Relaxed structures from a DFT study of these cases:
- Fe on Ga's site with added H near the interface of amorphous Al2O3 on amorphous InGaZnO4
- Fe on Ga's site near the interface of amorphous Al2O3 on amorphous InGaZnO4

They can include metastable forms and reference structures, such as a clean host or a free molecule. Learned potentials proposed many of the starting structures, and made any amorphous part.

A periodic cell (Al52FeGa19HIn20O158Zn20), relaxed in r2SCAN:
271
Lattice="11 0 0 0 11 0 0 0 25.6374" pbc="T T T"
O 7.582 9.486 0.208
O 0.287 9.92 0.235
Ga 8.3 3.761 0.314
In 2.571 3.944 0.496
Zn 6.963 0.258 0.691
Zn 3.56 0.535 0.68
O 5.706 7.187 0.655
Ga 5.69 5.298 1.077
O 8.967 5.336 1.098
In 3.573 7.512 1.081
O 1.389 7.723 1.129
In 9.416 9.092 1.05
O 5.846 3.224 1.171
In 10.95 6.146 1.176
O 3.836 5.385 1.306
O 3.078 2.197 1.638
O 9.079 2.665 1.603
Zn 10.981 2.89 1.642
O 3.342 9.807 1.587
O 0.403 0.968 1.742
Zn 1.464 9.642 1.851
O 0.928 4.465 2.176
O 5.816 0.288 2.339
O 8.785 10.614 2.443
O 9.636 7.548 2.531
Ga 5.787 2.117 2.575
O 6.379 5.544 2.864
Zn 8.434 5.822 2.961
Ga 10.359 0.301 3.091
O 4.269 7.691 3.092
Ga 2.821 2.014 3.434
Zn 8.837 2.876 3.504
O 0.39 9.727 3.5
In 4.255 9.869 3.494
O 1.037 6.713 3.692
O 7.148 2.088 3.826
O 4.573 2.674 3.888
Zn 4.962 4.689 3.966
Ga 1.316 4.871 3.972
Ga 10.723 7.978 3.975
O 2.88 0.344 4.142
In 7.357 10.918 4.118
O 9.344 4.547 4.256
Zn 2.854 7.114 4.29
In 6.004 7.312 4.297
O 1.615 3 4.365
O 6.019 9.375 4.438
O 10.09 1.469 4.488
O 3.181 5.181 4.562
O 7.907 6.88 4.985
Zn 1.586 10.182 5.056
O 2.938 8.823 5.152
Ga 5.67 2.414 5.51
O 6.134 4.223 5.534
O 8.756 10.06 5.451
Zn 0.089 2.955 5.648
O 10.634 8.11 5.775
O 6.512 0.864 5.923
O 0.817 4.907 5.896
In 8.259 4.98 5.961
O 5.015 6.822 6.121
In 2.756 4.034 6.375
In 9.743 0.537 6.483
O 4.101 2.318 6.601
In 8.633 8.238 6.566
Zn 0.255 6.527 6.762
O 0.805 10.74 6.75
O 9.688 2.632 7.034
In 3.82 8.257 6.98
Zn 2.7 0.911 7.134
O 1.459 2.517 7.181
Zn 5.607 5.362 7.329
O 9.361 6.304 7.396
O 4.071 10.357 7.373
O 1.702 7.665 7.67
In 6.277 10.818 7.663
O 7.398 4.41 7.784
O 6.998 8.814 7.766
Ga 0.79 9.291 7.93
O 3.944 4.512 8.036
O 8.373 0.433 8.117
In 8.033 2.555 8.529
Ga 4.353 2.717 8.57
O 10.053 9.087 8.593
O 6.014 1.889 8.667
In 0.162 3.019 8.754
Zn 8.475 5.51 9.018
O 3.277 1.175 9.14
O 4.138 8.267 9.121
O 5.907 6.108 9.197
Ga 3.813 10.171 9.294
O 1.89 9.755 9.409
O 10.903 1.121 9.576
In 6.292 8.142 9.625
O 9.406 3.826 9.691
Zn 2.223 7.545 9.662
O 5.657 10.369 9.79
In 9.303 10.916 9.949
O 1.538 3.948 10.034
Zn 1.616 0.543 10.137
Ga 9.874 7.948 10.086
O 8.247 7.067 10.218
Ga 4.662 5.342 10.278
O 0.351 6.927 10.296
O 4.437 3.469 10.396
Zn 6.044 1.219 10.545
O 8 1.479 10.571
O 3.123 6.318 10.851
Ga 2.777 3.093 11.16
O 9.699 9.378 11.288
In 0.607 5.251 11.447
O 2.151 1.484 11.71
In 9.083 2.75 11.782
Fe 4.322 7.602 11.839
O 3.412 9.389 11.774
H 2.902 5.254 11.97
O 5.452 5.972 11.954
Zn 7.505 6.29 11.974
O 5.926 8.533 12
O 5.195 1.221 12.243
O 10.881 3.526 12.314
O 8.165 4.561 12.412
Zn 4.999 10.326 12.442
O 2.843 4.41 12.53
O 10.095 0.985 12.786
Ga 0.912 1.236 13.037
Ga 9.8 8.96 13.089
O 8.328 7.741 13.234
O 0.56 8.267 13.347
Ga 2.324 9.08 13.252
Zn 4.498 5.051 13.433
O 3.389 7.349 13.385
O 0.404 5.597 13.54
Ga 5.929 2.037 13.67
O 7.792 2.175 13.716
Ga 6.708 8.436 13.766
O 1.563 10.726 13.863
O 5.896 3.842 13.994
Al 0.05 3.962 14.108
Al 7.759 4.07 14.058
O 6.278 10.197 14.081
O 1.028 2.497 14.323
Al 0.631 6.958 14.552
O 9.514 9.914 14.617
In 9.308 1.042 14.795
O 9.418 3.756 14.868
O 7.486 5.583 15.049
O 3.15 9.217 15.051
O 5.772 7.616 15.237
O 4.178 5.704 15.336
Al 3.697 7.51 15.256
O 5.344 1.464 15.371
O 2.014 6.742 15.569
O 10.255 7.223 15.605
Al 1.982 10.428 15.599
Al 6.196 10.937 15.676
O 3.102 3.407 15.815
Al 5.862 5.719 15.865
O 0.688 4.275 16.001
Al 2.478 5.055 16.042
Al 8.69 6.485 16.036
Al 1.441 2.516 16.068
Al 9.882 8.957 16.077
O 7.837 0.32 16.227
O 2.274 0.985 16.289
Al 4.623 2.771 16.408
O 8.236 8.228 16.377
O 0.52 9.658 16.354
O 10.557 1.87 16.476
Al 9.808 3.552 16.679
O 5.77 4.11 16.779
O 5.557 9.749 16.8
Al 6.562 8.231 16.938
O 8.944 5.143 17.196
O 8.088 2.805 17.26
O 3.953 7.659 17.267
O 6.659 6.401 17.392
Al 7.298 4.324 17.638
O 2.768 10.165 17.696
Al 7.912 1.147 17.788
O 2.511 5.233 17.813
Al 4.215 9.294 17.845
O 4.317 1.942 17.922
O 1.566 2.592 18.035
Al 2.66 1.049 18.13
Al 1.026 9.59 18.067
Al 2.758 6.878 18.338
O 10.345 3.517 18.488
O 1.395 7.948 18.547
O 10.211 9.1 18.534
O 6.497 0.534 18.648
Al 10.91 1.788 18.621
Al 1.176 4.31 18.639
O 6.777 8.514 18.718
O 0.899 0.213 18.814
O 9.345 0.81 18.752
O 0.137 5.751 18.888
Al 9.478 5.053 19.217
Al 7.227 6.798 19.158
O 7.492 4.745 19.343
O 8.965 6.841 19.334
Al 10.718 7.445 19.268
Al 5.131 1.518 19.471
O 4.57 9.337 19.632
Al 9.494 10.296 19.649
Al 6.397 9.972 19.798
O 3.354 0.894 19.88
O 3.481 6.733 19.944
O 1.901 4.246 20.336
O 0.469 1.925 20.429
O 5.969 6.394 20.353
O 6.005 2.805 20.451
O 8.01 10.184 20.515
Al 0.993 0.208 20.708
Al 6.17 4.627 20.792
Al 4.862 7.766 20.75
O 2.084 9.763 20.841
O 5.578 0.355 20.877
O 9.792 4.708 20.943
Al 3.773 10.478 20.944
O 0.128 7.485 20.996
Al 2.966 5.477 21.064
O 10.467 10.37 21.073
Al 1.311 3.003 21.473
O 6.219 8.783 21.459
O 4.395 4.574 21.633
Al 6.609 1.66 21.823
Al 0.071 5.791 21.815
Al 1.678 8.183 21.775
O 3.626 8.244 22.008
Al 7.604 9.622 22.142
O 8.277 2.343 22.249
O 1.84 6.285 22.156
O 7.203 4.86 22.303
Al 8.886 4.199 22.391
O 1.014 0.483 22.522
O 2.708 2.461 22.491
O 0.456 3.983 22.638
O 3.878 10.935 22.757
Al 4.155 3.375 22.919
Al 10.623 10.252 22.867
O 6.991 0.104 23.008
O 9.076 9.083 22.987
O 5.622 2.406 23.126
O 9.795 5.95 23.084
Al 2.482 0.861 23.306
O 0.782 8.869 23.273
O 5.034 6.435 23.593
Al 4.152 7.904 23.639
Al 6.59 5.76 23.712
Al 5.357 10.827 23.748
Al 9.286 7.469 23.765
Al 8.717 1.732 23.874
O 10.012 0.539 24.18
O 9.323 3.551 24.201
O 7.587 7.17 24.192
O 5.365 9.12 24.249
Al 0.109 3.942 24.333
O 4.063 3.477 24.684
O 2.833 8.042 24.763
O 2.156 0.541 24.964
Al 5.718 2.644 25.023
Al 1.051 8.399 25.014
O 6.699 4.609 25.096
O 5.203 0.813 25.228
O 7.511 1.957 25.177
O 0.997 5.16 25.216
O 10.274 7.67 25.226
Al 6.564 8.224 25.206
O 0.591 2.582 25.345
Al 0.453 0.749 25.508

A periodic cell (Al52FeGa19HIn20O158Zn20), relaxed in r2SCAN:
271
Lattice="11 0 0 0 11 0 0 0 25.6374" pbc="T T T"
O 7.578 9.485 0.208
O 0.28 9.917 0.231
Ga 8.296 3.758 0.312
In 2.567 3.947 0.492
O 5.704 7.185 0.646
Zn 6.951 0.255 0.686
Zn 3.553 0.539 0.679
In 9.412 9.089 1.049
Ga 5.687 5.299 1.077
O 8.962 5.334 1.093
In 3.574 7.515 1.075
O 1.387 7.721 1.124
O 5.843 3.226 1.169
In 10.946 6.144 1.171
O 3.833 5.388 1.299
O 3.076 2.2 1.637
O 9.077 2.666 1.603
Zn 10.981 2.889 1.639
O 3.338 9.809 1.585
O 0.398 0.966 1.735
Zn 1.461 9.641 1.844
O 0.926 4.467 2.17
O 5.81 0.285 2.336
O 8.785 10.604 2.45
O 9.634 7.544 2.528
Ga 5.789 2.116 2.571
O 6.383 5.551 2.862
Zn 8.435 5.815 2.958
Ga 10.359 0.3 3.087
O 4.287 7.695 3.083
Ga 2.83 2.021 3.434
Zn 8.843 2.877 3.508
O 0.388 9.725 3.492
In 4.258 9.875 3.488
O 1.037 6.712 3.683
O 7.155 2.081 3.814
O 4.583 2.677 3.887
Zn 4.981 4.691 3.98
Ga 1.321 4.87 3.966
Ga 10.722 7.975 3.971
O 2.882 0.351 4.145
In 7.368 10.918 4.127
O 9.342 4.551 4.258
Zn 2.86 7.111 4.261
In 6.017 7.319 4.3
O 1.612 3.003 4.352
O 6.017 9.385 4.447
O 10.091 1.464 4.484
O 3.19 5.182 4.548
O 7.916 6.891 4.997
Zn 1.581 10.184 5.049
O 2.934 8.824 5.118
Ga 5.695 2.419 5.508
O 6.163 4.224 5.53
O 8.756 10.061 5.475
Zn 0.097 2.958 5.65
O 10.639 8.114 5.768
O 6.562 0.884 5.932
O 0.833 4.913 5.891
In 8.263 4.987 5.968
O 5.029 6.821 6.119
In 2.771 4.043 6.37
In 9.753 0.543 6.492
O 4.125 2.333 6.584
In 8.652 8.236 6.592
O 0.804 10.739 6.741
Zn 0.282 6.54 6.755
In 3.827 8.277 6.937
O 9.696 2.634 7.021
Zn 2.729 0.936 7.091
O 1.469 2.515 7.155
O 4.103 10.395 7.296
Zn 5.617 5.393 7.379
O 9.392 6.301 7.389
O 1.716 7.685 7.646
In 6.324 10.82 7.662
O 7.407 4.441 7.802
O 7.017 8.809 7.793
Ga 0.798 9.298 7.931
O 3.954 4.516 8.017
O 8.405 0.422 8.141
In 8.058 2.56 8.517
O 6.046 1.891 8.646
Ga 4.385 2.74 8.565
O 10.086 9.063 8.628
In 0.224 3.037 8.774
Zn 8.528 5.516 9.025
O 4.148 8.323 9.037
O 3.306 1.186 9.113
Ga 3.844 10.229 9.203
O 5.872 6.112 9.256
O 1.931 9.781 9.382
O 10.916 1.121 9.55
O 9.433 3.809 9.644
In 6.261 8.141 9.642
Zn 2.275 7.626 9.659
O 5.661 10.397 9.782
O 1.683 3.847 10.004
In 9.326 10.92 9.987
Zn 1.628 0.56 10.107
Ga 9.954 7.902 10.127
O 8.293 7.059 10.221
O 4.529 3.454 10.387
Ga 4.644 5.344 10.375
O 0.457 6.931 10.362
Zn 6.089 1.253 10.546
O 8.045 1.509 10.588
O 3.128 6.383 10.868
Ga 2.897 3.007 11.209
O 9.73 9.364 11.307
In 1.18 5.301 11.522
O 2.198 1.394 11.711
In 9.199 2.845 11.709
Fe 4.363 7.581 11.923
O 3.404 9.345 11.866
O 5.47 5.962 12.024
Zn 7.529 6.272 11.956
O 5.965 8.552 11.96
O 5.235 1.223 12.249
O 10.949 3.711 12.263
O 8.122 4.522 12.389
Zn 4.998 10.33 12.427
O 2.854 4.227 12.568
O 10.13 1.073 12.748
Ga 0.944 1.287 13.034
Ga 9.771 8.931 13.102
O 8.315 7.717 13.249
Zn 4.465 4.822 13.343
H 2.713 6.437 13.275
Ga 2.226 9.182 13.255
O 3.232 7.249 13.402
O 0.54 8.281 13.417
O 0.693 5.634 13.639
Ga 5.977 2.004 13.696
O 7.825 2.176 13.785
Ga 6.683 8.415 13.753
O 1.518 10.777 13.925
O 5.915 3.809 14.043
Al 0.096 4.025 14.046
Al 7.786 4.059 14.055
O 6.275 10.178 14.082
O 1.007 2.535 14.33
O 9.501 9.926 14.603
Al 0.631 7.001 14.668
In 9.341 1.049 14.778
O 9.471 3.853 14.835
O 7.47 5.579 15.033
O 3.118 9.183 14.999
O 5.715 7.604 15.223
O 4.135 5.692 15.307
O 5.347 1.435 15.384
Al 3.687 7.504 15.358
O 10.21 7.234 15.64
Al 1.989 10.418 15.645
O 2.006 6.786 15.706
Al 6.216 10.917 15.679
O 3.093 3.397 15.835
Al 5.832 5.671 15.812
Al 8.638 6.49 16.049
Al 1.429 2.522 16.072
O 0.693 4.279 16.09
Al 2.474 5.046 16.069
Al 9.831 8.982 16.086
O 7.857 0.291 16.231
O 2.265 0.993 16.296
Al 4.615 2.749 16.406
O 8.183 8.245 16.353
O 0.496 9.648 16.353
O 10.549 1.879 16.456
Al 9.839 3.584 16.651
O 5.749 4.098 16.779
O 5.532 9.744 16.793
Al 6.514 8.211 16.929
O 8.086 2.803 17.225
O 8.932 5.143 17.194
O 3.964 7.666 17.29
O 6.651 6.387 17.358
Al 7.289 4.313 17.619
O 2.745 10.145 17.648
Al 7.913 1.15 17.772
O 2.536 5.221 17.843
O 4.309 1.927 17.924
Al 4.209 9.309 17.863
Al 2.647 1.054 18.133
O 1.554 2.581 18.051
Al 0.997 9.583 18.065
Al 2.74 6.877 18.342
O 10.33 3.514 18.487
O 10.185 9.098 18.525
O 6.498 0.53 18.642
Al 10.9 1.792 18.631
Al 1.162 4.311 18.618
O 1.382 7.952 18.559
O 6.743 8.497 18.71
O 0.893 0.205 18.813
O 9.339 0.815 18.753
O 0.124 5.754 18.87
Al 7.207 6.782 19.142
Al 9.465 5.048 19.203
O 7.474 4.739 19.327
O 8.946 6.838 19.323
Al 10.698 7.44 19.264
Al 5.128 1.509 19.467
O 4.555 9.342 19.637
Al 9.484 10.299 19.647
Al 6.39 9.966 19.792
O 3.344 0.877 19.876
O 3.466 6.742 19.949
O 1.875 4.25 20.333
O 5.954 6.386 20.344
O 0.456 1.916 20.435
O 5.997 2.799 20.449
O 8.001 10.173 20.509
Al 0.985 0.201 20.709
Al 6.159 4.62 20.784
Al 4.853 7.759 20.751
O 2.073 9.757 20.841
O 5.573 0.349 20.874
O 9.778 4.71 20.933
O 0.114 7.479 20.991
Al 3.763 10.47 20.951
Al 2.952 5.473 21.056
O 10.457 10.364 21.07
Al 1.298 3.004 21.468
O 6.21 8.776 21.455
O 4.381 4.569 21.625
Al 6.602 1.657 21.82
Al 0.061 5.786 21.808
Al 1.668 8.176 21.77
O 3.62 8.252 22.007
Al 7.595 9.617 22.139
O 8.27 2.341 22.246
O 1.831 6.283 22.153
O 7.193 4.856 22.295
Al 8.878 4.197 22.384
O 1.006 0.472 22.524
O 2.695 2.46 22.488
O 0.44 3.979 22.633
O 3.871 10.938 22.758
Al 4.145 3.371 22.913
Al 10.614 10.246 22.865
O 6.985 0.101 23.004
O 9.067 9.08 22.986
O 5.614 2.402 23.122
O 9.787 5.945 23.08
Al 2.472 0.861 23.305
O 0.771 8.861 23.269
O 5.028 6.436 23.582
Al 4.148 7.906 23.635
Al 6.582 5.758 23.705
Al 5.351 10.829 23.747
Al 9.281 7.465 23.761
Al 8.711 1.731 23.872
O 10.004 0.536 24.178
O 9.315 3.549 24.2
O 7.581 7.167 24.186
O 5.362 9.121 24.246
Al 0.101 3.941 24.33
O 4.056 3.476 24.679
O 2.829 8.045 24.76
O 2.15 0.54 24.964
Al 5.714 2.647 25.019
Al 1.046 8.396 25.01
O 6.692 4.606 25.09
O 5.197 0.814 25.227
O 7.505 1.955 25.176
O 0.991 5.159 25.21
O 10.267 7.667 25.225
Al 6.562 8.223 25.2
O 0.584 2.581 25.34
Al 0.444 0.748 25.503

A periodic cell (Al52FeGa19HIn20O158Zn20), relaxed in r2SCAN:
271
Lattice="11 0 0 0 11 0 0 0 25.6374" pbc="T T T"
O 7.588 9.481 0.221
O 0.292 9.917 0.247
Ga 8.301 3.754 0.32
In 2.574 3.941 0.499
Zn 6.952 0.251 0.684
Zn 3.565 0.528 0.684
O 5.709 7.183 0.665
Ga 5.695 5.295 1.09
O 8.962 5.334 1.098
In 3.574 7.503 1.099
O 1.388 7.714 1.135
In 9.421 9.084 1.069
O 5.859 3.22 1.184
In 10.947 6.139 1.17
O 3.841 5.377 1.315
O 3.086 2.193 1.638
O 9.083 2.665 1.614
O 3.355 9.796 1.592
Zn 10.987 2.888 1.651
O 0.411 0.968 1.75
Zn 1.477 9.632 1.857
O 0.928 4.472 2.183
O 5.828 0.282 2.338
O 8.81 10.591 2.475
Ga 5.81 2.107 2.588
O 9.652 7.531 2.55
O 6.386 5.54 2.881
Zn 8.44 5.809 2.966
Ga 10.384 0.29 3.107
O 4.275 7.678 3.112
Ga 2.837 2.003 3.433
Zn 8.85 2.861 3.519
O 0.413 9.714 3.513
In 4.279 9.856 3.499
O 1.075 6.717 3.729
O 7.164 2.068 3.849
O 4.588 2.657 3.898
Zn 4.98 4.669 3.984
Ga 1.343 4.869 3.975
Ga 10.745 7.967 3.992
O 2.899 0.33 4.133
In 7.386 10.905 4.147
O 9.337 4.543 4.261
In 6.012 7.302 4.325
O 1.627 2.991 4.355
Zn 2.888 7.111 4.357
O 6.051 9.36 4.421
O 10.101 1.455 4.5
O 3.201 5.164 4.58
O 7.905 6.877 5.038
Zn 1.625 10.159 5.058
O 2.994 8.826 5.203
Ga 5.673 2.384 5.53
O 8.771 10.052 5.5
Zn 0.102 2.932 5.648
O 6.137 4.196 5.558
O 10.652 8.105 5.794
O 6.502 0.826 5.941
O 0.831 4.885 5.897
In 8.276 4.97 5.979
O 5.001 6.813 6.145
In 2.763 4 6.38
In 9.765 0.531 6.521
O 4.097 2.277 6.612
In 8.652 8.232 6.624
O 0.827 10.729 6.741
Zn 0.277 6.508 6.752
O 9.691 2.622 7.027
In 3.852 8.235 7.065
Zn 2.699 0.874 7.166
O 1.459 2.485 7.168
Zn 5.622 5.341 7.337
O 9.398 6.283 7.406
O 4.099 10.3 7.45
O 1.74 7.659 7.649
In 6.294 10.805 7.71
O 7.419 4.415 7.802
O 6.99 8.794 7.809
Ga 0.777 9.269 7.898
O 3.947 4.485 8.039
O 8.386 0.411 8.153
In 8.049 2.545 8.521
O 6.032 1.879 8.646
Ga 4.358 2.692 8.579
O 10.056 9.026 8.58
In 0.208 3.015 8.776
Zn 8.53 5.492 9.03
O 3.287 1.139 9.155
O 5.842 6.119 9.162
O 4.167 8.282 9.333
O 1.877 9.727 9.381
Ga 3.834 10.184 9.379
O 10.899 1.08 9.504
O 9.426 3.797 9.656
Zn 2.118 7.598 9.656
In 6.326 8.117 9.691
O 5.689 10.408 9.852
O 1.664 3.808 10.006
In 9.291 10.938 10.012
Zn 1.589 0.513 10.12
Ga 9.902 7.901 10.1
Ga 4.566 5.323 10.214
O 8.246 7.051 10.214
O 0.355 6.874 10.346
O 4.505 3.429 10.381
Zn 6.068 1.289 10.563
O 8.021 1.532 10.596
O 3.001 6.301 10.762
Ga 2.882 2.993 11.226
O 9.712 9.36 11.281
In 1.136 5.261 11.513
Fe 4.225 7.646 11.579
O 2.162 1.383 11.702
In 9.169 2.859 11.724
O 3.353 9.45 11.748
O 5.386 5.996 11.843
Zn 7.44 6.275 11.948
O 5.898 8.556 11.992
O 5.196 1.251 12.257
O 10.943 3.66 12.279
O 8.119 4.562 12.386
Zn 5.04 10.34 12.383
O 2.84 4.224 12.577
O 10.1 1.055 12.733
Ga 0.912 1.298 13.025
Ga 9.778 8.934 13.08
Zn 4.486 4.881 13.239
H 2.868 6.559 13.193
O 8.301 7.74 13.216
Ga 2.262 9.231 13.22
O 3.415 7.348 13.329
O 0.577 8.301 13.36
O 0.627 5.643 13.59
Ga 5.955 2.042 13.69
Ga 6.677 8.457 13.732
O 7.81 2.201 13.768
O 1.513 10.793 13.915
O 5.908 3.858 13.999
Al 7.782 4.083 14.047
Al 0.092 4.029 14.062
O 6.294 10.225 14.077
O 0.991 2.526 14.334
Al 0.638 7.016 14.605
O 9.513 9.934 14.581
In 9.331 1.065 14.77
O 9.458 3.851 14.835
O 7.478 5.602 15.023
O 3.137 9.222 14.97
O 5.737 7.636 15.214
O 4.152 5.718 15.277
Al 3.723 7.537 15.31
O 5.355 1.472 15.385
O 2.033 6.807 15.608
O 10.226 7.253 15.592
Al 1.993 10.438 15.632
Al 6.221 10.949 15.676
O 3.096 3.417 15.827
Al 5.838 5.693 15.796
O 0.696 4.303 16.043
Al 2.49 5.076 16.028
Al 8.66 6.506 16.028
Al 1.435 2.541 16.067
Al 9.849 8.993 16.057
O 7.866 0.316 16.229
O 2.27 1.01 16.293
O 0.503 9.664 16.348
Al 4.615 2.776 16.406
O 8.21 8.255 16.358
O 10.548 1.895 16.463
Al 9.83 3.594 16.651
O 5.758 4.12 16.762
O 5.546 9.766 16.788
Al 6.534 8.232 16.919
O 8.087 2.828 17.231
O 8.941 5.168 17.183
O 3.962 7.688 17.267
O 6.652 6.404 17.353
Al 7.292 4.346 17.611
O 2.755 10.162 17.642
Al 7.923 1.172 17.774
O 2.524 5.255 17.807
O 4.314 1.953 17.924
Al 4.219 9.324 17.853
O 1.56 2.606 18.041
Al 2.653 1.072 18.128
Al 1.005 9.6 18.062
Al 2.755 6.898 18.333
O 10.339 3.537 18.48
O 1.392 7.967 18.549
O 10.204 9.118 18.541
O 6.505 0.548 18.639
Al 10.908 1.811 18.623
Al 1.173 4.335 18.614
O 6.751 8.515 18.704
O 0.905 0.224 18.809
O 9.346 0.834 18.757
O 0.132 5.772 18.878
Al 7.215 6.8 19.138
Al 9.473 5.067 19.204
O 7.481 4.76 19.323
O 8.954 6.856 19.325
Al 10.708 7.46 19.268
Al 5.137 1.529 19.465
O 4.561 9.356 19.632
Al 9.493 10.318 19.651
Al 6.397 9.982 19.789
O 3.352 0.897 19.872
O 3.477 6.751 19.94
O 1.893 4.262 20.325
O 5.965 6.403 20.346
O 0.468 1.932 20.431
O 6.008 2.815 20.451
O 8.008 10.187 20.509
Al 0.994 0.216 20.709
Al 6.17 4.637 20.786
Al 4.859 7.774 20.75
O 2.085 9.771 20.845
O 5.579 0.366 20.871
O 9.785 4.722 20.934
Al 3.773 10.493 20.945
O 0.124 7.496 20.995
Al 2.963 5.487 21.054
O 10.464 10.382 21.075
Al 1.312 3.018 21.465
O 6.214 8.793 21.454
O 4.39 4.584 21.629
Al 6.61 1.67 21.823
Al 0.066 5.801 21.809
Al 1.678 8.189 21.776
O 3.626 8.245 22.015
Al 7.603 9.626 22.137
O 1.836 6.29 22.151
O 8.28 2.348 22.251
O 7.203 4.865 22.3
Al 8.889 4.206 22.388
O 1.016 0.487 22.525
O 2.706 2.472 22.49
O 0.447 3.985 22.634
O 3.88 10.946 22.757
Al 4.155 3.385 22.919
Al 10.625 10.256 22.869
O 6.989 0.108 23.004
O 9.073 9.087 22.987
O 5.624 2.416 23.126
O 9.794 5.956 23.082
Al 2.482 0.871 23.308
O 0.782 8.872 23.278
O 5.035 6.434 23.601
Al 4.152 7.902 23.646
Al 6.591 5.758 23.716
Al 5.357 10.827 23.748
Al 9.284 7.473 23.767
Al 8.723 1.736 23.876
O 10.015 0.54 24.185
O 9.325 3.553 24.205
O 7.587 7.168 24.199
Al 0.112 3.937 24.332
O 5.368 9.12 24.255
O 4.064 3.478 24.687
O 2.835 8.04 24.774
O 2.16 0.541 24.967
Al 5.722 2.65 25.026
Al 1.053 8.399 25.02
O 6.697 4.603 25.099
O 5.205 0.815 25.227
O 7.515 1.956 25.179
O 1 5.155 25.216
O 10.272 7.671 25.232
Al 6.565 8.222 25.214
O 0.593 2.58 25.351
Al 0.457 0.746 25.515
